Relaxed point defects in CaTe (P63/mmc)

Each is one defect in a periodic cell, named by the atoms that it adds and removes. Nearby atoms may have rearranged, and its site needn't be the most stable one. Unless it was free, the lattice is the bulk crystal's, which may come from another functional.

One Te vacancy (Ca28Te27, charge +2), relaxed in r2SCAN+rVV10:
55
Lattice="-8.9181 -7.7233 0 -11.1477 3.8617 0 0 0 -14.9328" pbc="T T T"
Te -15.518 -3.902 -14.884
Te -4.531 -0.061 -14.883
Te -8.932 0.085 -14.883
Ca -13.331 -5.18 -13.061
Ca -8.916 -5.155 -13.106
Ca -15.589 -1.274 -13.096
Ca -11.172 -1.292 -13.095
Ca -6.732 -1.316 -13.06
Ca -2.22 -1.314 -13.096
Ca -8.916 2.621 -13.06
Te -11.107 -6.466 -11.204
Te -13.368 -2.588 -11.203
Te -8.959 -2.595 -11.204
Te -4.469 -2.584 -11.204
Te -17.828 -2.531 -11.204
Te -11.148 1.291 -11.204
Te -6.685 1.285 -11.204
Ca -13.331 -5.181 -9.347
Ca -8.917 -5.155 -9.302
Ca -15.59 -1.272 -9.312
Ca -11.172 -1.292 -9.313
Ca -6.733 -1.316 -9.348
Ca -2.22 -1.313 -9.314
Ca -8.917 2.621 -9.349
Te -15.518 -3.901 -7.526
Te -4.531 -0.062 -7.525
Te -8.931 0.086 -7.525
Te -8.917 -7.684 -7.402
Te -11.108 -3.889 -7.407
Te -6.727 -3.889 -7.405
Te -13.375 -0.004 -7.446
Ca -11.335 -6.551 -5.768
Ca -17.644 -2.685 -5.769
Ca -8.92 -2.366 -5.767
Ca -13.351 -2.579 -5.642
Ca -4.47 -2.598 -5.643
Ca -11.158 1.301 -5.641
Ca -6.688 1.281 -5.649
Te -13.317 -5.174 -3.737
Te -15.655 -1.308 -3.738
Te -11.111 -1.331 -3.737
Te -6.733 -1.336 -3.736
Te -2.218 -1.237 -3.737
Te -8.929 2.631 -3.738
Ca -13.352 -2.58 -1.834
Ca -4.47 -2.599 -1.832
Ca -11.159 1.301 -1.834
Ca -6.689 1.28 -1.827
Ca -11.334 -6.551 -1.706
Ca -17.645 -2.684 -1.707
Ca -8.921 -2.366 -1.708
Te -8.916 -7.685 -0.073
Te -11.108 -3.888 -0.069
Te -6.727 -3.887 -0.07
Te -13.375 -0.006 -0.03

One Te vacancy (Ca28Te27, charge +1, atomic moments summing to 0.2 μB), relaxed in r2SCAN+rVV10:
55
Lattice="-8.9181 -7.7233 0 -11.1477 3.8617 0 0 0 -14.9328" pbc="T T T"
Te -15.581 -3.878 -14.924
Te -8.923 0.018 -14.924
Te -4.476 -0.02 -14.921
Ca -13.358 -5.162 -13.085
Ca -8.916 -5.153 -13.096
Ca -15.599 -1.286 -13.099
Ca -11.159 -1.292 -13.096
Ca -6.704 -1.302 -13.084
Ca -2.224 -1.301 -13.096
Ca -8.916 2.586 -13.084
Te -11.133 -6.452 -11.204
Te -17.828 -2.565 -11.205
Te -13.374 -2.583 -11.204
Te -8.936 -2.582 -11.203
Te -4.464 -2.583 -11.204
Te -11.148 1.286 -11.203
Te -6.685 1.283 -11.204
Ca -13.359 -5.163 -9.324
Ca -8.917 -5.155 -9.312
Ca -15.599 -1.285 -9.31
Ca -11.159 -1.292 -9.31
Ca -6.706 -1.302 -9.323
Ca -2.225 -1.301 -9.312
Ca -8.918 2.585 -9.325
Te -15.585 -3.876 -7.486
Te -13.375 -0.003 -7.461
Te -8.922 0.02 -7.483
Te -4.477 -0.02 -7.486
Te -8.915 -7.708 -7.445
Te -11.132 -3.878 -7.443
Te -6.706 -3.877 -7.442
Ca -11.207 -6.482 -5.684
Ca -17.771 -2.615 -5.682
Ca -8.921 -2.509 -5.683
Ca -13.372 -2.58 -5.64
Ca -4.461 -2.583 -5.642
Ca -11.15 1.291 -5.638
Ca -6.686 1.279 -5.642
Te -13.335 -5.168 -3.738
Te -15.64 -1.288 -3.736
Te -11.134 -1.319 -3.738
Te -6.709 -1.322 -3.738
Te -2.217 -1.257 -3.738
Te -8.92 2.602 -3.738
Ca -11.206 -6.482 -1.79
Ca -17.771 -2.614 -1.792
Ca -13.371 -2.58 -1.836
Ca -4.46 -2.582 -1.834
Ca -8.92 -2.508 -1.794
Ca -11.149 1.291 -1.836
Ca -6.687 1.277 -1.834
Te -8.914 -7.708 -0.03
Te -11.129 -3.876 -0.033
Te -6.706 -3.874 -0.033
Te -13.374 -0.003 -0.015

One Ca vacancy (Ca27Te28, charge -1, atomic moments summing to 0.6 μB), relaxed in r2SCAN+rVV10:
55
Lattice="-8.9181 -7.7233 0 -11.1477 3.8617 0 0 0 -14.9328" pbc="T T T"
Te -13.382 0.005 -14.914
Ca -13.315 -5.139 -13.119
Ca -15.671 -1.278 -13.115
Ca -11.123 -1.337 -13.11
Ca -6.717 -1.347 -13.111
Ca -2.198 -1.243 -13.119
Ca -8.957 2.622 -13.119
Te -11.222 -6.481 -11.181
Te -17.773 -2.621 -11.178
Te -13.385 -2.575 -11.198
Te -4.466 -2.585 -11.195
Te -8.928 -2.519 -11.179
Te -11.163 1.287 -11.2
Te -6.676 1.275 -11.224
Ca -8.918 -5.146 -9.511
Ca -13.373 -5.157 -9.303
Ca -15.611 -1.302 -9.299
Ca -11.124 -1.278 -9.307
Ca -6.72 -1.278 -9.31
Ca -2.24 -1.274 -9.303
Ca -8.903 2.588 -9.311
Te -8.915 -7.696 -7.488
Te -11.123 -3.868 -7.486
Te -6.71 -3.869 -7.488
Te -13.375 0.005 -7.462
Te -15.591 -3.864 -7.442
Te -8.918 0.026 -7.445
Te -4.476 -0.003 -7.449
Ca -11.14 -6.428 -5.636
Ca -17.841 -2.563 -5.634
Ca -13.348 -2.577 -5.631
Ca -8.915 -2.57 -5.637
Ca -4.477 -2.579 -5.634
Ca -11.148 1.319 -5.629
Ca -6.69 1.293 -5.615
Te -13.372 -5.147 -3.733
Te -8.913 -5.135 -3.746
Te -15.597 -1.287 -3.746
Te -11.132 -1.267 -3.742
Te -6.698 -1.277 -3.735
Te -2.242 -1.271 -3.742
Te -8.911 2.595 -3.733
Ca -11.114 -6.413 -1.783
Ca -17.865 -2.553 -1.785
Ca -13.355 -2.563 -1.818
Ca -8.918 -2.603 -1.783
Ca -4.473 -2.581 -1.818
Ca -11.154 1.314 -1.811
Ca -6.689 1.292 -1.824
Te -15.6 -3.864 -0.003
Te -11.155 -3.851 -0.016
Te -6.683 -3.858 -0.021
Te -8.913 0.007 0
Te -4.468 0.001 -0.002
Te -0.003 -0.003 -0.014

One interstitial Te atom (Ca28Te29, charge -1, atomic moments summing to 0.5 μB), loosely relaxed in r2SCAN+rVV10:
57
Lattice="-8.9181 -7.7233 0 -11.1477 3.8617 0 0 0 -14.9328" pbc="T T T"
Te -4.442 0.022 -14.93
Ca -9.127 -5.058 -13.153
Ca -15.627 -1.222 -13.197
Ca -10.992 -1.174 -13.167
Ca -6.651 -1.385 -13.129
Ca -2.209 -1.27 -13.081
Ca -13.475 -5.102 -13.048
Ca -8.836 2.662 -13.035
Te -11.293 -6.479 -11.199
Te -15.602 -3.415 -11.203
Te -4.405 -2.673 -11.201
Te -12.666 -2.635 -11.203
Te -8.834 -2.558 -11.201
Te -18.495 -2.518 -11.194
Te -6.659 0.924 -11.2
Te -11.099 1.317 -11.201
Ca -13.477 -5.099 -9.354
Ca -8.839 2.662 -9.365
Ca -6.652 -1.385 -9.271
Ca -2.21 -1.271 -9.32
Ca -9.129 -5.054 -9.243
Ca -15.642 -1.223 -9.208
Ca -10.994 -1.174 -9.236
Te -8.923 -7.703 -7.463
Te -13.359 0.033 -7.459
Te -4.443 0.022 -7.472
Te -6.738 -3.872 -7.411
Te -11.222 -3.798 -7.391
Te -8.845 0.067 -7.429
Te -15.618 -3.825 -7.339
Ca -11.144 -6.418 -5.638
Ca -17.869 -2.569 -5.608
Ca -13.402 -2.517 -5.598
Ca -8.941 -2.53 -5.619
Ca -4.46 -2.538 -5.637
Ca -11.136 1.336 -5.638
Ca -6.643 1.313 -5.612
Te -13.352 -5.119 -3.735
Te -8.934 -5.115 -3.734
Te -6.686 -1.266 -3.734
Te -2.233 -1.261 -3.733
Te -15.632 -1.234 -3.733
Te -11.154 -1.227 -3.734
Te -8.914 2.584 -3.734
Ca -17.869 -2.569 -1.859
Ca -13.4 -2.519 -1.869
Ca -6.642 1.312 -1.86
Ca -11.143 -6.418 -1.829
Ca -8.939 -2.53 -1.848
Ca -4.461 -2.538 -1.832
Ca -11.133 1.334 -1.832
Te -6.735 -3.874 -0.053
Te -15.617 -3.828 -0.131
Te -11.217 -3.799 -0.077
Te -8.921 -7.704 -0.004
Te -13.354 0.036 -0.013
Te -8.842 0.069 -0.039

Te in place of one Ca atom (Ca27Te29, charge -2), loosely relaxed in r2SCAN+rVV10:
56
Lattice="-8.9181 -7.7233 0 -11.1477 3.8617 0 0 0 -14.9328" pbc="T T T"
Te -13.443 0.011 -14.917
Ca -13.36 -5.109 -13.113
Ca -15.808 -1.26 -13.114
Ca -11.159 -1.305 -13.126
Ca -6.772 -1.319 -13.143
Ca -2.243 -1.192 -13.146
Ca -9.057 2.751 -13.101
Te -7.653 -5.84 -12.606
Te -11.313 -6.462 -11.161
Te -4.505 -2.573 -11.222
Te -13.382 -2.519 -11.213
Te -8.971 -2.401 -11.156
Te -11.224 1.337 -11.21
Te -6.74 1.27 -11.249
Te -17.372 -2.859 -10.488
Ca -8.901 -5.153 -9.649
Ca -13.437 -5.145 -9.342
Ca -11.162 -1.295 -9.315
Ca -6.728 -1.271 -9.335
Ca -2.282 -1.218 -9.323
Ca -15.392 -1.083 -9.184
Ca -9.005 2.264 -9.198
Te -8.949 -7.699 -7.496
Te -15.63 -3.857 -7.47
Te -11.152 -3.882 -7.523
Te -6.713 -3.851 -7.506
Te -4.518 0.014 -7.464
Te -8.942 -0.09 -7.357
Te -13.295 0.078 -7.39
Ca -11.176 -6.424 -5.672
Ca -17.865 -2.551 -5.662
Ca -13.379 -2.592 -5.652
Ca -8.935 -2.642 -5.631
Ca -4.519 -2.549 -5.647
Ca -6.71 1.306 -5.621
Ca -11.126 1.364 -5.601
Te -13.412 -5.135 -3.757
Te -8.958 -5.146 -3.767
Te -15.624 -1.28 -3.781
Te -11.182 -1.293 -3.786
Te -6.73 -1.25 -3.768
Te -2.265 -1.254 -3.805
Te -8.925 2.611 -3.744
Ca -4.421 -2.508 -1.899
Ca -11.21 1.221 -1.882
Ca -11.193 -6.376 -1.829
Ca -13.409 -2.556 -1.817
Ca -17.911 -2.518 -1.797
Ca -8.987 -2.546 -1.823
Ca -6.735 1.306 -1.833
Te -6.647 -3.679 -0.254
Te -11.28 3.742 -0.254
Te -15.651 -3.849 -0.007
Te -11.189 -3.829 -0.031
Te -4.514 0.044 -0.02
Te -8.966 0.064 -0.009

Te in place of one Ca atom (Ca27Te29, charge -4), relaxed in r2SCAN+rVV10:
56
Lattice="-8.9181 -7.7233 0 -11.1477 3.8617 0 0 0 -14.9328" pbc="T T T"
Te -15.581 -3.928 -14.912
Te -13.329 -0.016 -14.882
Te -4.454 -0.007 -14.865
Ca -12.748 -5.071 -13.119
Ca -10.942 -1.674 -13.111
Ca -15.592 -1.372 -13.095
Ca -2.197 -1.265 -13.067
Ca -8.914 2.552 -13.091
Te -9.509 -4.427 -12.99
Ca -6.875 -1.624 -13.034
Te -6.576 1.3 -11.284
Te -17.688 -2.706 -11.152
Te -4.478 -2.668 -11.183
Te -13.316 -2.569 -11.152
Te -11.188 1.279 -11.202
Te -11.373 -6.734 -10.916
Te -8.866 -1.904 -10.727
Ca -8.976 -4.941 -9.991
Ca -8.877 2.496 -9.355
Ca -13.419 -5.169 -9.313
Ca -15.642 -1.346 -9.303
Ca -2.23 -1.412 -9.227
Ca -11.23 -1.171 -9.185
Ca -6.528 -1.137 -9.205
Te -8.914 -7.717 -7.517
Te -11.12 -3.869 -7.507
Te -6.74 -3.863 -7.525
Te -15.615 -3.895 -7.436
Te -13.46 -0.015 -7.37
Te -4.415 0.031 -7.344
Te -8.903 0.053 -7.325
Ca -17.896 -2.589 -5.701
Ca -13.357 -2.631 -5.66
Ca -11.094 -6.399 -5.641
Ca -8.932 -2.58 -5.627
Ca -4.555 -2.545 -5.637
Ca -11.14 1.334 -5.628
Ca -6.694 1.28 -5.58
Te -15.732 -1.242 -3.886
Te -13.405 -5.174 -3.788
Te -11.17 -1.271 -3.805
Te -2.216 -1.273 -3.763
Te -8.9 -5.173 -3.74
Te -6.72 -1.301 -3.691
Te -8.898 2.572 -3.715
Ca -13.71 -2.394 -1.992
Ca -11.11 -6.456 -1.758
Ca -17.857 -2.64 -1.775
Ca -4.351 -2.515 -1.83
Ca -11.123 1.201 -1.816
Ca -6.638 1.27 -1.782
Ca -8.878 -2.725 -1.664
Te -11.549 -3.674 -0.651
Te -6.423 -3.92 -0.168
Te -11.117 3.72 -0.052
Te -8.867 -0.066 0.001

Te in place of one Ca atom (Ca27Te29, charge -1, atomic moments summing to 0.6 μB), relaxed in r2SCAN+rVV10:
56
Lattice="-8.9181 -7.7233 0 -11.1477 3.8617 0 0 0 -14.9328" pbc="T T T"
Te -13.415 0.012 -14.916
Ca -13.333 -5.119 -13.104
Ca -15.717 -1.295 -13.122
Ca -11.147 -1.321 -13.11
Ca -6.754 -1.276 -13.098
Ca -2.272 -1.233 -13.102
Ca -8.975 2.668 -13.116
Te -7.778 -5.84 -12.981
Te -11.258 -6.464 -11.166
Te -4.506 -2.592 -11.216
Te -13.4 -2.531 -11.205
Te -8.943 -2.469 -11.168
Te -11.195 1.331 -11.217
Te -6.73 1.308 -11.224
Te -17.597 -2.708 -10.668
Ca -8.987 -5.109 -9.493
Ca -13.415 -5.148 -9.329
Ca -11.149 -1.281 -9.322
Ca -6.728 -1.276 -9.322
Ca -2.274 -1.231 -9.315
Ca -15.448 -1.139 -9.197
Ca -8.984 2.361 -9.214
Te -8.949 -7.695 -7.482
Te -11.169 -3.857 -7.49
Te -15.647 -3.848 -7.489
Te -6.71 -3.85 -7.485
Te -4.511 0.013 -7.455
Te -8.941 -0.058 -7.385
Te -13.321 0.064 -7.411
Ca -11.171 -6.421 -5.656
Ca -17.869 -2.55 -5.649
Ca -13.403 -2.578 -5.646
Ca -8.927 -2.622 -5.623
Ca -4.504 -2.55 -5.635
Ca -6.714 1.303 -5.62
Ca -11.138 1.354 -5.612
Te -13.417 -5.131 -3.761
Te -15.627 -1.275 -3.755
Te -11.179 -1.288 -3.784
Te -2.244 -1.248 -3.768
Te -8.95 -5.147 -3.742
Te -6.721 -1.269 -3.741
Te -8.929 2.602 -3.734
Ca -4.403 -2.517 -1.889
Ca -11.183 1.212 -1.885
Ca -11.215 -6.351 -1.836
Ca -13.389 -2.562 -1.822
Ca -9.002 -2.553 -1.832
Ca -17.87 -2.544 -1.818
Ca -6.719 1.293 -1.839
Te -6.66 -3.694 -0.179
Te -0.14 -0.098 -0.199
Te -15.621 -3.865 -0.013
Te -11.172 -3.834 -0.019
Te -8.954 0.047 -0.004
Te -4.502 0.025 -0.008

Te in place of one Ca atom (Ca27Te29, charge -3, atomic moments summing to 0.6 μB), loosely relaxed in r2SCAN+rVV10:
56
Lattice="-8.9181 -7.7233 0 -11.1477 3.8617 0 0 0 -14.9328" pbc="T T T"
Te -15.576 -3.918 -14.913
Te -13.333 -0.036 -14.902
Te -4.47 -0.032 -14.882
Ca -12.99 -5.099 -13.106
Ca -11.019 -1.525 -13.102
Ca -6.843 -1.549 -13.055
Ca -15.626 -1.346 -13.109
Ca -2.207 -1.287 -13.086
Ca -8.931 2.58 -13.1
Te -9.438 -4.131 -12.874
Te -6.611 1.283 -11.274
Te -17.724 -2.679 -11.168
Te -4.473 -2.66 -11.191
Te -13.339 -2.575 -11.163
Te -11.177 1.269 -11.205
Te -11.357 -6.695 -10.996
Te -8.856 -2.022 -10.718
Ca -8.967 -5.056 -9.801
Ca -8.878 2.521 -9.353
Ca -13.411 -5.177 -9.31
Ca -2.232 -1.388 -9.254
Ca -15.644 -1.346 -9.31
Ca -11.246 -1.191 -9.191
Ca -6.503 -1.172 -9.206
Te -8.906 -7.71 -7.535
Te -11.123 -3.876 -7.509
Te -6.732 -3.88 -7.517
Te -15.607 -3.896 -7.444
Te -13.446 -0.016 -7.388
Te -8.896 0.038 -7.371
Te -4.407 0.016 -7.356
Ca -17.873 -2.592 -5.683
Ca -13.352 -2.631 -5.651
Ca -11.088 -6.408 -5.649
Ca -8.922 -2.591 -5.636
Ca -4.542 -2.581 -5.635
Ca -11.128 1.319 -5.638
Ca -6.693 1.28 -5.591
Te -13.394 -5.186 -3.788
Te -8.896 -5.177 -3.754
Te -15.675 -1.282 -3.841
Te -11.148 -1.278 -3.779
Te -2.216 -1.305 -3.788
Te -6.705 -1.3 -3.712
Te -8.904 2.569 -3.716
Ca -13.581 -2.47 -1.955
Ca -11.134 -6.525 -1.832
Ca -17.851 -2.616 -1.781
Ca -4.362 -2.55 -1.849
Ca -11.13 1.255 -1.806
Ca -6.646 1.269 -1.797
Ca -8.883 -2.675 -1.733
Te -11.436 -3.831 -0.532
Te -6.466 -3.895 -0.173
Te -8.884 -0.038 -0.001
Te -11.149 3.81 -0.016

Ca in place of one Te atom (Ca29Te27, charge +2), relaxed in r2SCAN+rVV10:
56
Lattice="-8.9181 -7.7233 0 -11.1477 3.8617 0 0 0 -14.9328" pbc="T T T"
Te -15.503 -3.89 -14.862
Te -11.138 -3.816 -14.901
Te -6.678 -3.82 -14.904
Te -4.553 -0.025 -14.837
Ca -8.905 -5.143 -13.107
Ca -15.585 -1.254 -13.058
Ca -2.213 -1.267 -13.111
Ca -11.165 -1.248 -13.072
Ca -8.931 2.605 -13.113
Ca -13.341 -5.151 -13.029
Ca -6.748 -1.283 -13.032
Te -11.094 -6.45 -11.201
Te -17.843 -2.562 -11.2
Te -13.368 -2.555 -11.2
Te -8.963 -2.585 -11.198
Te -4.444 -2.539 -11.202
Te -11.147 1.347 -11.199
Te -6.72 1.321 -11.2
Ca -13.342 -5.152 -9.373
Ca -6.747 -1.285 -9.366
Ca -8.907 -5.145 -9.292
Ca -15.585 -1.252 -9.344
Ca -2.213 -1.268 -9.29
Ca -11.165 -1.249 -9.325
Ca -8.931 2.605 -9.287
Te -4.552 -0.025 -7.564
Te -15.502 -3.888 -7.54
Te -11.142 -3.82 -7.499
Te -6.678 -3.825 -7.497
Te -13.39 0.034 -7.463
Te -8.939 -0.004 -7.462
Te -8.918 -7.612 -7.21
Ca -11.505 -6.341 -5.811
Ca -17.48 -2.486 -5.802
Ca -13.332 -2.537 -5.654
Ca -4.488 -2.536 -5.671
Ca -11.155 1.211 -5.658
Ca -6.713 1.262 -5.674
Ca -8.908 -2.625 -5.638
Ca -8.92 -6.955 -3.736
Te -13.465 -5.104 -3.732
Te -11.112 -1.315 -3.734
Te -6.706 -1.297 -3.735
Te -15.531 -1.2 -3.733
Te -2.29 -1.194 -3.735
Te -8.873 2.645 -3.734
Ca -8.907 -2.622 -1.831
Ca -13.331 -2.537 -1.813
Ca -4.487 -2.534 -1.797
Ca -11.156 1.212 -1.808
Ca -6.714 1.262 -1.794
Ca -11.501 -6.341 -1.654
Ca -17.483 -2.48 -1.663
Te -8.916 -7.613 -0.256
Te -13.39 0.034 -0.004
Te -8.94 -0.004 -0.005

Ca in place of one Te atom (Ca29Te27, charge +4), relaxed in r2SCAN+rVV10:
56
Lattice="-8.9181 -7.7233 0 -11.1477 3.8617 0 0 0 -14.9328" pbc="T T T"
Te -8.953 0.119 -14.864
Te -15.427 -3.92 -14.817
Te -4.597 -0.077 -14.783
Ca -8.92 -5.135 -13.109
Ca -2.237 -1.303 -13.085
Ca -15.581 -1.248 -13.051
Ca -11.187 -1.239 -13.062
Ca -8.879 2.654 -13.06
Ca -13.292 -5.166 -12.998
Ca -6.79 -1.306 -13.01
Te -11.061 -6.484 -11.2
Te -13.366 -2.557 -11.2
Te -9 -2.596 -11.198
Te -17.852 -2.521 -11.2
Te -4.471 -2.547 -11.2
Te -6.695 1.314 -11.2
Te -11.128 1.381 -11.2
Ca -13.293 -5.167 -9.401
Ca -6.789 -1.306 -9.388
Ca -8.92 -5.136 -9.289
Ca -2.237 -1.302 -9.314
Ca -15.581 -1.247 -9.348
Ca -11.187 -1.239 -9.337
Ca -8.88 2.655 -9.34
Te -15.428 -3.918 -7.584
Te -4.595 -0.076 -7.617
Te -13.402 0.037 -7.455
Te -8.953 0.121 -7.536
Te -6.719 -3.853 -7.447
Te -11.107 -3.823 -7.438
Te -8.917 -7.513 -7
Ca -11.62 -6.418 -5.886
Ca -17.357 -2.572 -5.871
Ca -8.896 -2.351 -5.788
Ca -4.519 -2.555 -5.69
Ca -13.323 -2.533 -5.663
Ca -11.179 1.177 -5.679
Ca -6.69 1.262 -5.705
Ca -8.922 -7.207 -3.733
Te -13.397 -5.103 -3.734
Te -11.087 -1.34 -3.736
Te -6.734 -1.304 -3.734
Te -15.588 -1.223 -3.734
Te -2.346 -1.215 -3.734
Te -8.82 2.631 -3.733
Ca -4.52 -2.556 -1.779
Ca -13.322 -2.533 -1.807
Ca -11.179 1.175 -1.788
Ca -6.693 1.259 -1.764
Ca -8.897 -2.351 -1.681
Ca -11.618 -6.416 -1.583
Ca -17.359 -2.569 -1.597
Te -8.916 -7.514 -0.465
Te -6.719 -3.852 -0.019
Te -11.107 -3.822 -0.03
Te -13.403 0.035 -0.012

Ca in place of one Te atom (Ca29Te27, charge +3, atomic moments summing to 0.2 μB), relaxed in r2SCAN+rVV10:
56
Lattice="-8.9181 -7.7233 0 -11.1477 3.8617 0 0 0 -14.9328" pbc="T T T"
Te -11.125 -3.818 -14.927
Te -6.7 -3.833 -14.92
Te -8.94 0.05 -14.902
Te -15.476 -3.899 -14.844
Te -4.563 -0.043 -14.817
Ca -8.916 -5.138 -13.106
Ca -15.585 -1.25 -13.053
Ca -2.218 -1.277 -13.099
Ca -11.172 -1.245 -13.066
Ca -8.911 2.631 -13.092
Ca -13.324 -5.153 -13.015
Ca -6.759 -1.29 -13.021
Te -11.085 -6.458 -11.2
Te -13.366 -2.552 -11.199
Te -8.974 -2.586 -11.198
Te -17.852 -2.542 -11.2
Te -4.451 -2.54 -11.201
Te -6.712 1.321 -11.2
Te -11.136 1.363 -11.2
Ca -13.325 -5.154 -9.385
Ca -6.758 -1.291 -9.378
Ca -8.917 -5.139 -9.293
Ca -2.218 -1.278 -9.301
Ca -15.586 -1.248 -9.347
Ca -11.172 -1.244 -9.332
Ca -8.912 2.631 -9.309
Te -15.477 -3.897 -7.557
Te -4.563 -0.042 -7.583
Te -11.127 -3.819 -7.476
Te -6.7 -3.835 -7.479
Te -13.396 0.034 -7.465
Te -8.939 0.052 -7.498
Te -8.919 -7.58 -7.122
Ca -11.542 -6.367 -5.84
Ca -17.438 -2.515 -5.83
Ca -13.332 -2.536 -5.661
Ca -8.903 -2.489 -5.713
Ca -4.506 -2.548 -5.685
Ca -11.166 1.183 -5.675
Ca -6.696 1.263 -5.69
Ca -8.92 -7.135 -3.733
Te -13.431 -5.105 -3.734
Te -11.102 -1.33 -3.735
Te -6.72 -1.299 -3.735
Te -15.554 -1.211 -3.733
Te -2.328 -1.213 -3.733
Te -8.837 2.631 -3.733
Ca -13.332 -2.536 -1.808
Ca -8.903 -2.489 -1.757
Ca -4.507 -2.547 -1.783
Ca -11.167 1.183 -1.792
Ca -6.697 1.261 -1.777
Ca -11.541 -6.367 -1.626
Ca -17.438 -2.513 -1.635
Te -8.918 -7.581 -0.344
Te -13.397 0.033 -0.002

Ca in place of one Te atom (Ca29Te27, charge +1, atomic moments summing to 0.3 μB), relaxed in r2SCAN+rVV10:
56
Lattice="-8.9181 -7.7233 0 -11.1477 3.8617 0 0 0 -14.9328" pbc="T T T"
Te -15.523 -3.881 -14.88
Te -11.14 -3.818 -14.896
Te -6.674 -3.827 -14.906
Te -13.386 0.036 -14.923
Te -4.537 -0.008 -14.863
Ca -13.355 -5.145 -13.05
Ca -8.905 -5.145 -13.112
Ca -15.593 -1.263 -13.071
Ca -6.734 -1.275 -13.057
Ca -11.156 -1.247 -13.079
Ca -2.209 -1.249 -13.126
Ca -8.935 2.607 -13.139
Te -11.11 -6.436 -11.2
Te -17.846 -2.573 -11.199
Te -13.369 -2.55 -11.2
Te -8.946 -2.575 -11.199
Te -4.443 -2.537 -11.2
Te -6.726 1.323 -11.2
Te -11.144 1.351 -11.2
Ca -13.36 -5.145 -9.351
Ca -8.908 -5.145 -9.285
Ca -15.594 -1.26 -9.329
Ca -6.735 -1.276 -9.341
Ca -2.209 -1.251 -9.275
Ca -11.155 -1.246 -9.319
Ca -8.938 2.607 -9.259
Te -15.526 -3.877 -7.519
Te -11.148 -3.819 -7.509
Te -6.674 -3.829 -7.494
Te -13.386 0.035 -7.477
Te -8.939 -0.016 -7.461
Te -4.535 -0.008 -7.539
Te -8.92 -7.609 -7.217
Ca -11.496 -6.307 -5.72
Ca -17.485 -2.459 -5.697
Ca -13.334 -2.541 -5.654
Ca -4.478 -2.532 -5.67
Ca -11.148 1.208 -5.651
Ca -6.732 1.264 -5.668
Ca -8.906 -2.668 -5.616
Ca -8.925 -6.996 -3.732
Te -13.563 -5.078 -3.733
Te -11.099 -1.327 -3.734
Te -6.691 -1.305 -3.735
Te -15.431 -1.166 -3.733
Te -2.288 -1.25 -3.735
Te -8.893 2.578 -3.735
Ca -8.901 -2.664 -1.855
Ca -17.48 -2.461 -1.766
Ca -13.331 -2.54 -1.813
Ca -4.477 -2.532 -1.799
Ca -11.148 1.208 -1.815
Ca -6.734 1.262 -1.801
Ca -11.496 -6.31 -1.748
Te -8.917 -7.61 -0.248
Te -8.941 -0.018 -0.004
